Relaxed surfaces of Hf2TiN3 (P63mc)

Miller indices refer to the conventional cell with roughly a = 3.1 Å, c = 15.5 Å. A slab's termination, or an adsorbate's site, needn't be the most stable one. Unless it was free, the lattice is the bulk crystal's, which may come from another functional.

A (0001) slab (4 Hf, 6 N and 2 Ti atoms), relaxed in RPBE with the first 6 atoms held:
12
Lattice="3.1569 0 0 -1.5785 2.734 0 0 0 29.2594" pbc="T T F"
Ti 1.578 0.911 11.359
N 0 1.823 12.545
Hf 0 0 13.915
N 0 1.823 15.345
Hf 1.578 0.911 16.648
N 0 0 17.967
N 1.578 0.911 7.721
Hf 0 1.823 8.565
N 0 0 10.244
Ti 0 1.823 19.257
N 1.578 0.911 20.409
Hf 0 0 21.692

A (0001) slab with CO added as an adsorbate (1 C, 12 Hf, 18 N, 1 O and 6 Ti atoms), relaxed in RPBE with the first 27 atoms held:
38
Lattice="0 5.468 0 -4.7354 2.734 0 0 0 29.2594" pbc="T T F"
N -1.578 0.911 6.471
N -3.157 3.645 6.471
N 0 3.645 6.471
Hf -3.157 1.823 7.315
Hf 0 1.823 7.315
Hf -1.578 4.557 7.315
N 0 0 8.994
N -1.578 2.734 8.994
N -3.157 5.468 8.994
Ti -1.578 0.911 10.109
Ti -3.157 3.645 10.109
Ti 0 3.645 10.109
N -3.157 1.823 11.295
N 0 1.823 11.295
N -1.578 4.557 11.295
Hf 0 0 12.665
Hf -1.578 2.734 12.665
Hf -3.157 5.468 12.665
N -3.157 1.823 14.095
N 0 1.823 14.095
N -1.578 4.557 14.095
Hf -1.578 0.911 15.398
Hf -3.157 3.645 15.398
Hf 0 3.645 15.398
N 0 0 16.717
N -1.578 2.734 16.717
N -3.157 5.468 16.717
Ti -3.186 1.86 17.96
Ti -4.717 4.513 17.96
Ti -1.526 4.587 17.958
N -3.129 3.661 19.176
N -0.031 3.676 19.166
N -1.567 6.337 19.166
Hf -1.598 2.75 20.463
Hf -3.153 5.443 20.463
Hf -0.069 5.428 20.617
C -1.532 4.584 21.814
O -2.702 3.908 22.092

A (0001) slab with CO added as an adsorbate (1 C, 12 Hf, 18 N, 1 O and 6 Ti atoms), relaxed in RPBE with the first 27 atoms held:
38
Lattice="0 5.468 0 -4.7354 2.734 0 0 0 29.2594" pbc="T T F"
N -1.578 0.911 6.471
N -3.157 3.645 6.471
N 0 3.645 6.471
Hf -3.157 1.823 7.315
Hf 0 1.823 7.315
Hf -1.578 4.557 7.315
N 0 0 8.994
N -1.578 2.734 8.994
N -3.157 5.468 8.994
Ti -1.578 0.911 10.109
Ti -3.157 3.645 10.109
Ti 0 3.645 10.109
N -3.157 1.823 11.295
N 0 1.823 11.295
N -1.578 4.557 11.295
Hf 0 0 12.665
Hf -1.578 2.734 12.665
Hf -3.157 5.468 12.665
N -3.157 1.823 14.095
N 0 1.823 14.095
N -1.578 4.557 14.095
Hf -1.578 0.911 15.398
Hf -3.157 3.645 15.398
Hf 0 3.645 15.398
N 0 0 16.717
N -1.578 2.734 16.717
N -3.157 5.468 16.717
Ti -0.011 1.746 17.983
Ti -3.238 1.869 18.029
Ti -1.517 4.604 17.983
N -1.597 0.922 19.109
N -3.193 3.61 19.184
N -4.723 6.428 19.184
Hf -1.569 2.728 20.395
Hf -3.147 5.462 20.395
Hf -0.143 0.082 20.764
C -1.68 0.97 21.899
O -2.915 1.683 21.887
